Relaxed crystal structures

TiMnRu2 (Fm-3m), relaxed in r2SCAN:
{"group": "Fm-3m", "cell": {"a": 6.07}, "sites": [["Ti", "4b", 0.5, 0.5, 0.5], ["Ru", "8c", 0.25, 0.25, 0.25], ["Mn", "4a", 0, 0, 0]]}

HfTi10MnB24 (Cmmm), relaxed in r2SCAN:
{"group": "Cmmm", "cell": {"a": 6.062, "b": 10.505, "c": 9.757}, "sites": [["Mn", "2a", 0, 0, 0], ["Hf", "2b", 0.5, 0, 0], ["Ti", "4e", 0.25, 0.25, 0], ["Ti", "4k", 0, 0, 0.3366], ["Ti", "4l", 0, 0.5, 0.3347], ["Ti", "8m", 0.25, 0.25, 0.3349], ["B", "8n", 0, 0.1668, 0.1695], ["B", "8n", 0, 0.332, 0.1711], ["B", "16r", 0.2484, 0.084, 0.1712], ["B", "4j", 0, 0.1667, 0.5], ["B", "4j", 0, 0.3334, 0.5], ["B", "8q", 0.2502, 0.0833, 0.5]]}
